Relaxed structures from a DFT study of interstitial H in amorphous Ga-Zn oxide (Ga:Zn = 1:5)

They can include metastable forms and reference structures, such as a clean host or a free molecule. Learned potentials proposed many of the starting structures, and made any amorphous part.

A periodic cell (Ga12HO78Zn60, charge +1), relaxed in r2SCAN:
151
Lattice="12.244 0 0 0 12.244 0 0 0 12.244" pbc="T T T"
O 2.526 9.625 0.021
O 10.248 9.614 0.143
O 4.846 0.073 0.214
Zn 10.788 1.911 0.192
Ga 1 3.362 0.28
Zn 7.684 2.407 0.548
Ga 3.695 8.272 0.476
Ga 8.611 8.986 0.516
O 0.884 5.127 0.735
Zn 5.789 10.624 0.704
O 1.543 0.033 0.772
Zn 5.841 4.457 1.146
Zn 2.693 5.695 1.247
Zn 10.835 11.145 1.266
O 9.414 2.49 1.365
Zn 11.536 6.223 1.353
O 9.739 5.608 1.568
O 5.102 9.004 1.557
Zn 2.05 10.596 1.666
O 0.257 2.501 1.751
O 4.103 4.62 1.842
O 0.157 10.036 1.771
O 6.287 2.525 1.997
O 2.914 7.457 2.047
Zn 5.109 0.889 2.062
Ga 1.367 1.082 2.224
O 8.043 8.99 2.316
O 3.226 1.398 2.481
O 6.474 5.991 2.469
O 9.527 11.887 2.464
Zn 6.389 7.894 2.564
O 5.951 11.445 2.733
Ga 9.387 1.419 2.837
Zn 7.883 10.997 2.836
Zn 8.4 5.614 2.881
Zn 3.547 3.168 3.033
O 12.147 6.977 3.046
Zn 12.016 8.988 3.272
Zn 4.737 9.845 3.306
O 3.018 10.636 3.421
Zn 12.194 3.466 3.53
Zn 4.87 5.512 3.505
Zn 1.866 7.183 3.585
Ga 6.714 2.952 3.797
O 1.839 3.855 3.832
O 0.967 0.418 3.862
O 10.696 2.103 3.942
Zn 8.968 8.593 3.928
O 7.898 1.51 4.049
O 5.086 3.665 4.246
O 7.96 4.259 4.312
Zn 2.825 0.215 4.423
Zn 10.823 6.494 4.388
O 5.851 8.598 4.43
O 8.84 6.772 4.471
O 10.605 9.239 4.505
O 3.397 6.199 4.663
O 4.649 0.862 4.779
O 11.194 4.609 4.806
O 1.105 8.56 4.809
O 7.83 10.985 4.821
Zn 5.997 11.758 4.812
Zn 11.725 0.826 4.975
Zn 9.627 3.456 4.968
Zn 2.384 9.939 5.137
Ga 2.53 4.676 5.287
Zn 8.562 0.464 5.568
Zn 4.678 7.505 5.636
Zn 7.65 5.706 5.684
Zn 6.987 9.504 5.919
Zn 10.117 10.239 6.049
Ga 4.717 1.988 6.204
O 10.352 12.16 6.168
O 3.449 3.364 6.327
O 11.232 6.991 6.342
O 3.54 8.889 6.315
O 2.182 11.526 6.289
Ga 0.181 8.396 6.378
O 0.334 1.69 6.536
O 5.859 6.16 6.486
O 5.668 10.803 6.573
O 9.345 2.619 6.663
O 6.226 2.982 6.656
O 1.397 4.933 6.735
Zn 11.687 5.068 6.66
O 8.66 9.166 6.878
Zn 4.993 4.535 7.119
Zn 1.697 2.87 7.16
O 11.852 10.008 7.157
Zn 0.487 11.93 7.221
Zn 9.603 7.469 7.314
Zn 3.825 11.159 7.277
O 7.89 0.611 7.505
O 8.409 5.969 7.52
O 4.497 0.816 7.638
Zn 11.06 2.289 7.566
Ga 7.743 2.486 7.577
O 1.133 7.953 7.976
Ga 2.932 8.549 7.997
Zn 6.253 12.007 8.002
Zn 9.709 12.211 8.102
O 11.07 4.124 8.23
Zn 6.694 6.734 8.244
Zn 1.886 5.988 8.291
O 3.587 6.932 8.489
O 11.633 0.51 8.802
Zn 9.212 4.742 8.839
O 4.198 4.337 8.907
Zn 8.569 9.423 8.933
O 2.021 2.496 8.962
Zn 11.902 9.06 8.963
O 3.466 10.009 8.977
O 7.875 3.385 9.126
O 10.193 8.163 9.11
O 6.864 8.519 9.114
Zn 3.682 1.43 9.265
H 4.819 4.971 9.333
O 9.386 11.049 9.58
Zn 5.346 9.707 9.823
O 5.921 11.514 9.797
O 1.247 5.176 9.921
O 6.055 5.855 9.938
Zn 0.803 1.375 9.978
Zn 11.697 4.369 10.068
Zn 2.763 3.834 10.178
O 2.426 0.252 10.306
Zn 6.39 3.758 10.295
Zn 4.281 6.797 10.255
O 5.159 2.187 10.361
O 0.351 10.065 10.434
Zn 11.243 11.442 10.362
O 10.001 5.265 10.583
Zn 2.304 10.59 10.578
Zn 10.221 7.237 10.795
Zn 6.787 7.502 10.89
Ga 5.912 0.654 11.007
O 12.046 2.738 11.181
O 5.037 8.381 11.222
Zn 1.198 6.449 11.36
Zn 8.692 11.68 11.379
O 7.602 0.999 11.553
O 3.082 6.67 11.747
O 8.421 7.378 11.829
O 10.572 0.09 11.928
O 2.636 2.897 11.891
O 11.854 7.319 11.899
Zn 3.028 0.923 12.088
O 7.183 4.209 12.082
O 7.494 10.316 12.14
Zn 8.818 5.278 12.171
Zn 12.241 9.192 12.219

A periodic cell (Ga12HO78Zn60, charge +1), relaxed in HSE06:
151
Lattice="12.244 0 0 0 12.244 0 0 0 12.244" pbc="T T T"
O 2.542 9.637 0.022
O 10.235 9.613 0.149
O 4.853 0.075 0.215
Zn 10.791 1.903 0.187
Ga 1 3.367 0.281
Zn 7.688 2.408 0.544
Ga 3.692 8.277 0.473
Ga 8.601 8.99 0.516
O 0.893 5.127 0.735
Zn 5.785 10.621 0.707
O 1.545 0.045 0.782
Zn 5.852 4.447 1.165
Zn 2.714 5.697 1.231
Zn 11.534 6.222 1.348
Zn 10.822 11.141 1.272
O 9.415 2.473 1.361
O 9.735 5.602 1.563
O 5.103 8.995 1.552
Zn 2.035 10.599 1.661
O 0.272 2.508 1.754
O 4.105 4.611 1.844
O 0.148 10.03 1.765
O 6.3 2.523 2.005
O 2.915 7.455 2.04
Zn 5.114 0.887 2.059
Ga 1.381 1.094 2.226
O 8.045 8.985 2.315
O 3.235 1.402 2.474
O 6.474 5.989 2.476
O 9.517 11.89 2.467
Zn 6.388 7.895 2.574
O 5.947 11.442 2.742
Ga 9.384 1.416 2.837
Zn 8.4 5.606 2.884
Zn 7.88 10.99 2.852
Zn 3.547 3.166 3.043
O 12.146 6.971 3.044
Zn 12.021 8.978 3.269
Zn 4.733 9.84 3.291
O 3.013 10.628 3.425
Zn 12.201 3.465 3.534
Zn 4.869 5.493 3.503
Zn 1.869 7.181 3.577
Ga 6.723 2.952 3.8
O 0.97 0.433 3.857
O 10.693 2.1 3.935
O 1.845 3.848 3.852
Zn 8.983 8.57 3.912
O 7.907 1.518 4.057
O 5.095 3.653 4.249
O 7.963 4.255 4.318
Zn 2.821 0.201 4.422
Zn 10.836 6.478 4.393
O 5.849 8.599 4.433
O 8.852 6.761 4.465
O 10.604 9.242 4.488
O 3.399 6.192 4.662
O 4.638 0.867 4.79
O 11.195 4.597 4.814
O 1.106 8.553 4.808
O 7.826 11.001 4.831
Zn 5.993 11.77 4.813
Zn 11.729 0.841 4.971
Zn 9.627 3.442 4.97
Zn 2.383 9.931 5.14
Ga 2.538 4.677 5.294
Zn 8.577 0.467 5.576
Zn 4.676 7.502 5.633
Zn 7.652 5.711 5.685
Zn 6.983 9.527 5.925
Zn 10.122 10.234 6.033
Ga 4.714 1.993 6.205
O 10.364 12.153 6.179
O 3.456 3.372 6.331
O 11.24 6.99 6.341
O 3.539 8.884 6.316
O 2.171 11.516 6.288
Ga 0.184 8.392 6.372
O 0.339 1.687 6.538
O 5.86 6.16 6.491
O 5.659 10.816 6.573
O 9.346 2.605 6.668
O 6.223 2.973 6.665
O 1.405 4.934 6.737
Zn 11.697 5.067 6.66
O 8.664 9.166 6.869
Zn 5.002 4.529 7.134
O 11.851 9.996 7.149
Zn 1.702 2.872 7.16
Zn 0.472 11.926 7.219
Zn 9.609 7.472 7.309
Zn 3.816 11.165 7.275
O 7.886 0.615 7.509
O 8.415 5.973 7.517
O 4.486 0.822 7.635
Zn 11.066 2.284 7.571
Ga 7.744 2.483 7.574
O 1.135 7.958 7.966
Ga 2.931 8.55 7.992
Zn 6.24 12.023 8.001
Zn 9.699 12.21 8.106
O 11.072 4.12 8.226
Zn 6.701 6.732 8.245
Zn 1.88 5.998 8.294
O 3.576 6.94 8.496
O 11.627 0.519 8.81
Zn 9.213 4.736 8.833
O 4.215 4.349 8.928
Zn 8.579 9.415 8.923
O 2.027 2.5 8.96
Zn 11.905 9.054 8.953
O 3.457 10.007 8.97
O 7.87 3.388 9.113
O 10.197 8.159 9.108
O 6.865 8.523 9.106
Zn 3.681 1.427 9.27
H 4.834 4.985 9.344
O 9.379 11.047 9.579
Zn 5.343 9.708 9.806
O 5.913 11.518 9.794
O 1.238 5.183 9.919
O 6.054 5.864 9.938
Zn 0.809 1.386 9.978
Zn 11.69 4.369 10.066
Zn 2.755 3.842 10.173
O 2.422 0.255 10.312
Zn 6.391 3.747 10.295
Zn 4.286 6.811 10.254
O 5.155 2.178 10.367
O 0.339 10.064 10.429
Zn 11.228 11.439 10.36
O 9.995 5.269 10.576
Zn 2.292 10.591 10.576
Zn 10.214 7.237 10.796
Zn 6.783 7.512 10.879
Ga 5.911 0.649 11.007
O 12.046 2.747 11.187
O 5.037 8.391 11.22
Zn 1.2 6.442 11.368
Zn 8.686 11.686 11.379
O 7.597 1.005 11.542
O 3.084 6.681 11.743
O 8.414 7.391 11.828
O 10.572 0.085 11.93
O 2.626 2.901 11.886
O 11.851 7.317 11.895
Zn 3.027 0.926 12.09
O 7.179 4.206 12.081
Zn 8.813 5.283 12.165
Zn 12.216 9.192 12.214
O 7.495 10.326 12.155

A periodic cell (Ga12HO78Zn60, charge +1), relaxed in r2SCAN:
151
Lattice="12.244 0 0 0 12.244 0 0 0 12.244" pbc="T T T"
Zn 0.084 9.151 0.003
O 2.422 9.556 0.028
Zn 10.748 1.879 0.136
O 10.307 9.546 0.181
O 4.847 12.166 0.192
Ga 0.996 3.312 0.309
Zn 5.686 10.326 0.333
Zn 7.685 2.452 0.41
Ga 3.689 8.262 0.442
Ga 8.651 8.988 0.582
O 0.901 5.089 0.739
O 1.591 12.233 0.82
Zn 5.821 4.469 1.119
Zn 2.711 5.667 1.218
O 9.394 2.456 1.311
Zn 11.512 6.208 1.314
Zn 10.857 11.1 1.277
O 9.69 5.659 1.546
O 5.041 9 1.638
Zn 2.078 10.554 1.719
O 0.333 2.466 1.815
O 0.182 10.023 1.806
O 6.276 2.507 1.896
O 4.1 4.599 1.879
Zn 5.141 0.808 1.968
O 2.832 7.435 1.963
Ga 1.444 1.037 2.274
O 8.037 9.005 2.369
O 9.51 11.836 2.432
O 6.43 6.01 2.489
O 3.306 1.341 2.559
Zn 6.364 7.925 2.618
Ga 9.42 1.371 2.778
Zn 8.385 5.697 2.913
Zn 7.843 11.007 2.898
O 5.949 11.549 2.914
Zn 3.531 3.14 3.029
O 12.124 6.958 3.023
Zn 11.968 8.959 3.267
Zn 4.783 9.982 3.309
Zn 4.854 5.507 3.523
Zn 1.839 7.216 3.531
O 3.022 10.681 3.481
Ga 6.796 2.927 3.634
Zn 0.007 3.428 3.552
O 1.044 0.438 3.94
O 10.714 2.054 3.905
O 1.898 3.814 3.933
O 7.939 1.503 3.992
Zn 8.975 8.525 3.969
O 5.144 3.578 4.243
O 7.981 4.24 4.204
Zn 10.791 6.433 4.345
Zn 2.902 0.305 4.544
O 8.847 6.734 4.53
O 5.86 8.692 4.466
O 10.597 9.26 4.519
O 3.394 6.268 4.626
O 11.216 4.566 4.778
O 1.094 8.546 4.811
Zn 9.632 3.435 4.882
O 7.831 11.105 4.904
Zn 6.017 11.971 4.881
Zn 11.77 0.853 5.001
O 4.621 1.01 5.105
Zn 2.3 9.976 5.125
Ga 2.498 4.801 5.324
Zn 8.643 0.563 5.579
Zn 4.713 7.568 5.594
Zn 7.386 5.233 5.871
Zn 6.994 9.596 5.907
Ga 4.965 2.59 5.985
Zn 10.109 10.284 6.039
O 10.413 12.184 6.191
O 11.196 6.957 6.305
Ga 0.112 8.375 6.348
O 3.499 8.881 6.354
O 2.249 11.525 6.382
O 6.595 3.342 6.489
O 3.56 3.727 6.483
O 0.42 1.708 6.555
O 9.454 2.614 6.616
O 5.763 6.239 6.585
O 5.655 10.908 6.625
O 1.295 4.923 6.73
Zn 11.575 5.03 6.657
O 8.664 9.178 6.838
Zn 1.791 2.909 7.153
Zn 9.512 7.425 7.174
O 11.865 9.996 7.15
Zn 3.845 10.8 7.189
Zn 0.522 11.93 7.256
O 7.947 0.696 7.522
O 8.379 5.902 7.493
Zn 11.146 2.324 7.573
Ga 7.869 2.581 7.575
Zn 4.552 5.113 7.636
O 4.969 1.548 7.758
O 1.05 7.869 7.97
Ga 2.862 8.36 7.996
Zn 6.288 12.133 7.978
Zn 9.741 0.009 8.116
Zn 6.783 6.862 8.229
O 11.03 4.135 8.283
H 5.347 2.164 8.419
Zn 1.601 5.932 8.355
O 3.461 6.701 8.441
O 11.66 0.511 8.809
O 2.09 2.429 8.942
Zn 9.138 4.794 8.933
Zn 11.829 9.025 8.941
Zn 8.607 9.447 8.884
O 6.844 8.678 9.038
O 3.381 9.834 8.966
O 10.137 8.109 9.058
O 7.827 3.383 9.185
Zn 3.648 1.235 9.279
O 4.392 4.406 9.41
O 9.411 11.06 9.569
Zn 5.273 9.715 9.663
O 5.681 11.588 9.683
Zn 0.806 1.383 9.973
O 1.232 5.066 10
O 6.28 6.107 9.965
Zn 11.637 4.369 10.137
Zn 2.832 3.709 10.241
Zn 6.204 3.911 10.184
Zn 4.362 6.256 10.216
O 2.379 0.148 10.282
O 5.077 2.093 10.406
O 0.324 10.002 10.406
Zn 11.268 11.412 10.354
O 9.974 5.295 10.631
Zn 2.264 10.484 10.555
Zn 10.218 7.28 10.808
Zn 6.761 7.741 10.9
Ga 5.904 0.606 11.016
O 12.041 2.705 11.197
O 5.09 8.719 11.341
Zn 1.268 6.416 11.374
Zn 8.729 11.66 11.397
O 7.602 0.954 11.514
O 3.198 6.66 11.683
O 8.409 7.435 11.831
O 10.6 0.043 11.928
O 2.611 2.778 11.937
O 11.903 7.287 11.866
O 7.109 4.235 12.016
Zn 3.039 0.822 12.065
O 7.551 10.303 12.145
Zn 8.701 5.375 12.164

A periodic cell (Ga12HO78Zn60, charge +1), relaxed in HSE06:
151
Lattice="12.244 0 0 0 12.244 0 0 0 12.244" pbc="T T T"
O 2.441 9.564 0.03
Zn 10.733 1.873 0.116
O 10.292 9.555 0.186
O 4.854 12.182 0.189
Ga 0.992 3.315 0.313
Zn 5.679 10.328 0.322
Zn 7.681 2.453 0.417
Ga 3.69 8.266 0.444
Ga 8.637 8.999 0.568
O 0.912 5.09 0.736
O 1.59 0.003 0.832
Zn 5.838 4.47 1.145
Zn 2.73 5.667 1.204
O 9.394 2.449 1.306
Zn 11.508 6.206 1.309
Zn 10.841 11.103 1.282
O 9.689 5.642 1.545
O 5.048 9.003 1.63
Zn 2.063 10.56 1.711
O 0.355 2.48 1.826
O 0.174 10.021 1.792
O 6.29 2.516 1.92
O 4.102 4.588 1.881
Zn 5.146 0.813 1.969
O 2.863 7.425 1.969
Ga 1.455 1.051 2.279
O 8.033 9.019 2.353
O 9.499 11.854 2.431
O 6.43 6.016 2.497
O 3.312 1.347 2.557
Zn 6.367 7.935 2.626
Ga 9.418 1.383 2.779
Zn 8.387 5.698 2.924
Zn 7.839 11.018 2.909
O 5.944 11.555 2.924
Zn 3.537 3.139 3.044
O 12.145 6.956 3.012
Zn 11.996 8.952 3.262
Zn 4.78 9.983 3.294
Zn 4.848 5.498 3.516
Zn 1.854 7.209 3.527
O 3.018 10.675 3.482
Zn 0.018 3.43 3.561
Ga 6.802 2.937 3.657
O 1.044 0.447 3.934
O 10.711 2.058 3.903
Zn 9.022 8.538 3.913
O 7.952 1.523 4.004
O 1.909 3.807 3.958
O 7.976 4.253 4.232
O 5.149 3.578 4.259
Zn 10.822 6.425 4.338
Zn 2.898 0.293 4.542
O 8.9 6.763 4.486
O 5.854 8.692 4.469
O 10.615 9.299 4.486
O 3.398 6.258 4.633
O 11.22 4.56 4.784
O 1.104 8.536 4.813
Zn 9.634 3.432 4.89
O 7.829 11.124 4.909
Zn 6.01 11.978 4.885
Zn 11.769 0.861 4.993
O 4.611 1.016 5.111
Zn 2.303 9.971 5.126
Ga 2.513 4.796 5.337
Zn 8.659 0.566 5.588
Zn 4.713 7.565 5.598
Zn 7.344 5.185 5.914
Zn 6.996 9.613 5.901
Ga 4.957 2.58 5.999
Zn 10.12 10.276 6.026
O 10.425 12.176 6.202
O 11.211 6.963 6.3
Ga 0.126 8.373 6.345
O 3.497 8.875 6.36
O 2.243 11.515 6.381
O 6.592 3.31 6.494
O 3.563 3.724 6.497
O 0.419 1.702 6.555
O 9.447 2.597 6.621
O 5.748 6.231 6.603
O 5.647 10.912 6.622
O 1.307 4.922 6.735
Zn 11.588 5.036 6.654
O 8.669 9.178 6.824
Zn 9.511 7.422 7.14
O 11.869 9.985 7.144
Zn 1.782 2.91 7.156
Zn 3.838 10.79 7.189
Zn 0.509 11.928 7.253
O 7.944 0.688 7.531
O 8.379 5.904 7.482
Zn 11.143 2.315 7.573
Ga 7.867 2.561 7.582
Zn 4.534 5.11 7.659
O 4.959 1.534 7.763
O 1.058 7.873 7.965
Ga 2.864 8.361 7.999
Zn 6.279 12.129 7.979
Zn 9.736 0 8.119
Zn 6.785 6.858 8.233
O 11.034 4.129 8.272
H 5.329 2.125 8.446
Zn 1.601 5.941 8.356
O 3.455 6.707 8.447
O 11.652 0.518 8.817
O 2.08 2.434 8.943
Zn 9.142 4.788 8.918
Zn 11.83 9.016 8.932
Zn 8.62 9.429 8.87
O 10.141 8.097 9.047
O 6.849 8.675 9.032
O 3.385 9.829 8.966
O 7.823 3.388 9.171
Zn 3.631 1.244 9.286
O 4.381 4.417 9.437
O 9.407 11.05 9.564
Zn 5.281 9.712 9.666
O 5.697 11.581 9.69
Zn 0.804 1.388 9.979
O 1.216 5.079 9.996
O 6.275 6.109 9.964
Zn 11.629 4.365 10.13
Zn 2.808 3.72 10.241
Zn 6.205 3.917 10.186
Zn 4.359 6.27 10.219
O 2.37 0.148 10.287
O 5.084 2.086 10.376
O 0.313 9.997 10.4
Zn 11.251 11.402 10.352
O 9.967 5.292 10.619
Zn 2.254 10.48 10.554
Zn 10.209 7.271 10.799
Zn 6.764 7.741 10.89
Ga 5.904 0.609 11.008
O 12.037 2.713 11.206
O 5.092 8.712 11.339
Zn 1.262 6.412 11.382
Zn 8.716 11.668 11.384
O 7.594 0.964 11.509
O 3.192 6.67 11.686
O 8.408 7.443 11.83
O 10.592 0.041 11.923
O 2.597 2.777 11.931
O 11.894 7.287 11.863
O 7.106 4.235 12.02
Zn 3.034 0.821 12.068
O 7.543 10.307 12.131
Zn 8.704 5.375 12.16
Zn 0.052 9.152 12.239

A periodic cell (Ga12HO78Zn60, charge -1), relaxed in r2SCAN:
151
Lattice="12.244 0 0 0 12.244 0 0 0 12.244" pbc="T T T"
O 2.494 9.588 0.045
Zn 0.157 9.113 0.059
Zn 10.823 1.882 0.18
Ga 1.008 3.38 0.25
O 10.365 9.564 0.195
O 7.634 10.398 0.219
O 4.994 12.181 0.211
Zn 7.714 2.466 0.409
Ga 3.725 8.259 0.434
Zn 5.716 10.328 0.362
Ga 8.726 8.968 0.643
O 0.922 5.139 0.705
O 1.55 0 0.776
Zn 5.85 4.46 1.105
Zn 2.752 5.678 1.159
O 9.405 2.419 1.318
Zn 11.521 6.197 1.305
Zn 10.931 11.122 1.322
O 9.697 5.629 1.5
O 5.086 8.941 1.643
O 0.301 2.502 1.72
Zn 2.108 10.596 1.694
O 4.124 4.612 1.823
O 0.222 10.017 1.849
O 6.33 2.511 1.917
O 2.805 7.439 1.936
Zn 5.25 0.8 2.007
Ga 1.461 1.11 2.189
O 3.342 1.438 2.174
O 8.153 8.91 2.441
O 6.451 5.996 2.453
O 9.547 11.839 2.452
Zn 6.433 7.903 2.637
Ga 9.373 1.368 2.816
Zn 8.387 5.668 2.847
Zn 7.881 10.951 2.811
O 5.989 11.466 2.884
Zn 3.573 3.121 2.99
O 12.111 6.945 3.012
Zn 11.996 8.94 3.288
Zn 4.804 9.915 3.319
O 3.044 10.666 3.44
Zn 12.242 3.46 3.483
Zn 4.883 5.464 3.512
Zn 1.856 7.127 3.529
Ga 6.726 2.926 3.715
O 10.699 2.136 3.848
O 1.893 3.817 3.832
O 1.107 0.673 3.902
O 7.876 1.47 4.028
O 5.083 3.597 4.216
O 7.915 4.277 4.229
Zn 8.958 8.652 4.173
Zn 10.781 6.489 4.37
Zn 2.853 0.185 4.533
O 8.803 6.761 4.484
O 5.87 8.601 4.468
O 3.395 6.183 4.628
O 11.215 4.611 4.721
O 10.716 9.125 4.684
O 4.625 0.934 4.784
Zn 9.622 3.507 4.823
O 1.135 8.496 4.775
Zn 6.101 11.893 4.835
O 7.934 10.982 4.857
Zn 11.782 0.956 4.965
Zn 2.41 9.863 5.106
Ga 2.527 4.672 5.306
Zn 4.694 7.475 5.636
Zn 8.686 0.579 5.669
Zn 7.6 5.662 5.693
Zn 6.965 9.563 5.931
O 10.484 12.19 5.958
Zn 10.055 10.369 6.089
Ga 4.671 2.117 6.176
Ga 0.03 8.43 6.246
O 2.144 11.476 6.23
O 11.19 6.94 6.336
O 3.575 8.878 6.306
O 3.4 3.454 6.443
O 9.158 2.699 6.467
O 5.83 6.161 6.544
O 5.636 10.864 6.522
Zn 11.606 5.008 6.614
O 0.168 1.711 6.702
O 6.096 3.143 6.739
O 1.315 4.923 6.697
O 8.666 9.17 6.849
O 11.816 10.004 7.147
Zn 0.412 11.884 7.13
Zn 1.576 2.875 7.222
Zn 3.786 11.178 7.23
Zn 9.606 7.485 7.34
O 7.763 0.727 7.495
Ga 7.652 2.613 7.53
Zn 4.908 4.645 7.456
O 8.401 6 7.494
O 4.425 0.857 7.578
Zn 10.696 2.233 7.682
O 1.082 7.95 7.862
Ga 2.888 8.5 7.95
Zn 6.162 12.086 7.961
O 10.964 4.149 8.188
Zn 1.726 6.023 8.241
Zn 6.745 6.84 8.236
O 3.498 6.865 8.436
Zn 9.32 0.586 8.808
H 11.45 0.655 8.869
Zn 9.143 4.79 8.869
Zn 11.949 9.045 8.91
Zn 8.582 9.552 8.884
O 3.401 9.994 8.91
O 2.078 2.465 8.982
O 6.852 8.672 9.026
O 12.232 0.066 9.09
O 7.759 3.482 9.103
O 10.181 8.235 9.114
Zn 3.756 1.429 9.285
O 4.387 4.423 9.293
Zn 5.259 9.723 9.625
O 9.353 11.11 9.702
O 5.978 11.496 9.75
O 1.207 5.162 9.892
Zn 11.649 4.325 10.011
O 6.282 6.109 9.992
Zn 4.351 6.276 10.086
Zn 1.042 1.348 10.187
Zn 2.784 3.841 10.155
Zn 6.172 3.892 10.176
O 2.654 0.217 10.439
O 5.176 2.116 10.433
O 0.42 9.885 10.476
Zn 11.223 11.182 10.476
O 9.998 5.321 10.571
Zn 2.307 10.583 10.59
Zn 10.255 7.296 10.795
Zn 6.77 7.75 10.892
Ga 5.992 0.602 10.993
O 12.061 2.73 11.167
Zn 1.28 6.448 11.321
O 5.139 8.78 11.346
O 7.707 1.026 11.426
O 3.223 6.685 11.63
Zn 8.766 11.685 11.575
O 8.431 7.476 11.824
O 2.62 2.88 11.856
O 11.909 7.282 11.882
O 10.672 0.037 11.981
O 7.138 4.239 12
Zn 8.725 5.377 12.092
Zn 3.18 0.932 12.213

A periodic cell (Ga12HO78Zn60, charge -1), relaxed in HSE06:
151
Lattice="12.244 0 0 0 12.244 0 0 0 12.244" pbc="T T T"
O 2.492 9.586 0.047
Zn 0.132 9.118 0.057
Zn 10.817 1.872 0.161
Ga 1.004 3.379 0.247
O 10.35 9.553 0.224
O 7.618 10.37 0.16
O 5 12.183 0.213
Zn 7.716 2.462 0.406
Ga 3.716 8.261 0.432
Zn 5.711 10.323 0.355
Ga 8.707 8.97 0.638
O 0.928 5.136 0.698
O 1.558 0.009 0.79
Zn 5.863 4.447 1.123
Zn 2.766 5.675 1.143
O 9.407 2.408 1.307
Zn 11.521 6.198 1.299
Zn 10.91 11.113 1.335
O 9.698 5.62 1.5
O 5.074 8.948 1.638
O 0.318 2.51 1.722
Zn 2.092 10.596 1.694
O 4.126 4.604 1.818
O 0.213 10.015 1.848
O 6.344 2.509 1.925
O 2.82 7.427 1.935
Zn 5.253 0.8 2.006
Ga 1.476 1.124 2.19
O 3.351 1.444 2.174
O 8.124 8.93 2.43
O 6.451 6.001 2.456
O 9.53 11.848 2.454
Zn 6.411 7.908 2.636
Ga 9.37 1.375 2.81
Zn 8.384 5.654 2.845
Zn 7.882 10.962 2.874
O 5.988 11.475 2.905
Zn 3.577 3.122 2.996
O 12.12 6.937 3.008
Zn 12.006 8.928 3.286
Zn 4.804 9.925 3.31
O 3.037 10.656 3.448
Zn 0.006 3.465 3.483
Zn 4.879 5.45 3.503
Zn 1.864 7.123 3.524
Ga 6.735 2.925 3.72
O 10.698 2.141 3.834
O 1.9 3.82 3.844
O 1.111 0.687 3.895
O 7.893 1.486 4.033
Zn 8.969 8.605 4.117
O 5.095 3.594 4.212
O 7.914 4.276 4.233
Zn 10.802 6.482 4.374
Zn 2.84 0.17 4.54
O 8.819 6.739 4.474
O 5.874 8.609 4.471
O 3.401 6.177 4.63
O 10.691 9.122 4.64
O 11.215 4.603 4.726
O 4.604 0.942 4.802
Zn 9.621 3.498 4.818
O 1.133 8.489 4.778
O 7.923 11.031 4.896
Zn 6.087 11.913 4.855
Zn 11.786 0.979 4.954
Zn 2.407 9.858 5.114
Ga 2.537 4.672 5.31
Zn 4.699 7.477 5.634
Zn 8.72 0.588 5.694
Zn 7.604 5.668 5.696
Zn 6.964 9.592 5.939
O 10.525 12.169 5.955
Zn 10.067 10.349 6.051
Ga 4.662 2.116 6.191
O 2.125 11.467 6.234
O 11.203 6.945 6.332
Ga 0.065 8.409 6.265
O 3.566 8.865 6.308
O 3.404 3.46 6.444
O 9.154 2.69 6.462
O 5.614 10.868 6.532
Zn 11.621 5.011 6.608
O 5.835 6.165 6.55
O 0.168 1.727 6.693
O 6.09 3.131 6.743
O 1.328 4.929 6.697
O 8.668 9.174 6.841
O 11.814 9.974 7.136
Zn 0.367 11.881 7.109
Zn 1.58 2.877 7.226
Zn 3.764 11.188 7.243
Zn 9.614 7.496 7.327
O 7.756 0.733 7.505
Ga 7.651 2.61 7.525
Zn 4.919 4.639 7.461
O 8.411 6.012 7.49
O 4.411 0.859 7.585
Zn 10.699 2.245 7.683
O 1.096 7.948 7.873
Ga 2.899 8.498 7.954
Zn 6.153 12.097 7.957
O 10.966 4.164 8.181
Zn 1.741 6.02 8.246
Zn 6.757 6.842 8.24
O 3.503 6.869 8.44
Zn 9.306 0.606 8.84
H 11.463 0.657 8.869
Zn 9.145 4.79 8.861
Zn 11.947 9.04 8.908
Zn 8.597 9.549 8.874
O 3.4 9.987 8.912
O 2.087 2.467 8.981
O 6.859 8.678 9.026
O 12.234 0.071 9.084
O 7.752 3.493 9.083
O 10.185 8.226 9.113
Zn 3.757 1.422 9.299
O 4.391 4.429 9.302
Zn 5.266 9.728 9.63
O 9.354 11.108 9.702
O 5.953 11.51 9.745
O 1.204 5.163 9.889
Zn 11.645 4.324 10.006
O 6.284 6.117 9.992
Zn 4.358 6.283 10.086
Zn 1.05 1.352 10.179
Zn 2.783 3.841 10.156
Zn 6.177 3.889 10.179
O 2.649 0.213 10.445
O 5.176 2.112 10.442
O 0.403 9.89 10.474
Zn 11.22 11.2 10.47
O 9.996 5.32 10.567
Zn 2.296 10.578 10.591
Zn 10.245 7.291 10.796
Zn 6.772 7.758 10.884
Ga 5.99 0.6 10.995
O 12.06 2.733 11.168
Zn 1.276 6.438 11.324
O 5.13 8.774 11.344
O 7.703 1.02 11.423
O 3.221 6.687 11.63
Zn 8.76 11.676 11.57
O 8.427 7.475 11.828
O 2.608 2.876 11.852
O 11.908 7.283 11.878
O 10.668 0.025 11.989
O 7.139 4.234 12.002
Zn 8.726 5.375 12.09
Zn 3.179 0.929 12.215
